Relaxed crystal structures

TiIrSb (F-43m), relaxed in r2SCAN+rVV10:
{"group": "F-43m", "cell": {"a": 6.119}, "sites": [["Ti", "4a", 0, 0, 0], ["Sb", "4b", 0.5, 0.5, 0.5], ["Ir", "4c", 0.25, 0.25, 0.25]]}

TiPtSi (F-43m), relaxed in r2SCAN+rVV10:
{"group": "F-43m", "cell": {"a": 5.854}, "sites": [["Ti", "4a", 0, 0, 0], ["Si", "4b", 0.5, 0.5, 0.5], ["Pt", "4c", 0.25, 0.25, 0.25]]}

Cs2Ag2TiTe4 (P42/mcm), relaxed in r2SCAN+rVV10:
{"group": "P4_2/mcm", "cell": {"a": 6.483, "c": 15.055}, "sites": [["Cs", "4j", 0.2643, 0.2643, 0.5], ["Ti", "2b", 0, 0, 0.25], ["Ag", "4e", 0, 0.5, 0.25], ["Te", "8o", 0.2308, 0.2308, 0.1453]]}

Cs2Au2TiTe4 (P42/mcm), relaxed in r2SCAN+rVV10:
{"group": "P4_2/mcm", "cell": {"a": 6.364, "c": 15.118}, "sites": [["Cs", "4j", 0.2611, 0.2611, 0.5], ["Ti", "2b", 0, 0, 0.25], ["Au", "4e", 0, 0.5, 0.25], ["Te", "8o", 0.2366, 0.2366, 0.1459]]}

K2Au2TiTe4 (P42/mcm), relaxed in r2SCAN+rVV10:
{"group": "P4_2/mcm", "cell": {"a": 6.226, "c": 14.448}, "sites": [["K", "4j", 0.2537, 0.2537, 0.5], ["Ti", "2b", 0, 0, 0.25], ["Au", "4e", 0, 0.5, 0.25], ["Te", "8o", 0.2392, 0.2392, 0.1379]]}

NaAu3TiTe4 (P-43m), relaxed in r2SCAN+rVV10:
{"group": "P-43m", "cell": {"a": 6.438}, "sites": [["Ti", "1a", 0, 0, 0], ["Na", "1b", 0.5, 0.5, 0.5], ["Au", "3d", 0.5, 0, 0], ["Te", "4e", 0.2371, 0.2371, 0.2371]]}

BaAg2TiTe4 (I-42m), relaxed in r2SCAN+rVV10:
{"group": "I-42m", "cell": {"a": 7.653, "c": 8.863}, "sites": [["Ba", "2a", 0, 0, 0], ["Ti", "2b", 0, 0, 0.5], ["Ag", "4d", 0, 0.5, 0.25], ["Te", "8i", 0.1991, 0.1991, 0.3339]]}

K2Au2TiTe4 (C222), relaxed in r2SCAN+rVV10:
{"group": "C222", "cell": {"a": 6.246, "b": 14.33, "c": 6.232}, "sites": [["Ti", "2a", 0, 0, 0], ["Au", "2b", 0, 0.5, 0], ["Au", "2d", 0, 0, 0.5], ["K", "4k", 0.25, 0.25, 0.7457], ["Te", "8l", 0.2396, 0.1125, 0.2392]]}

K2Au2TiTe4 (I222), relaxed in r2SCAN+rVV10:
{"group": "I222", "cell": {"a": 9.203, "b": 8.626, "c": 7.182}, "sites": [["Ti", "2a", 0, 0, 0], ["K", "2b", 0.5, 0, 0], ["K", "2d", 0, 0.5, 0], ["Au", "4f", 0.1488, 0, 0.5], ["Te", "8k", 0.1743, 0.1766, 0.2046]]}
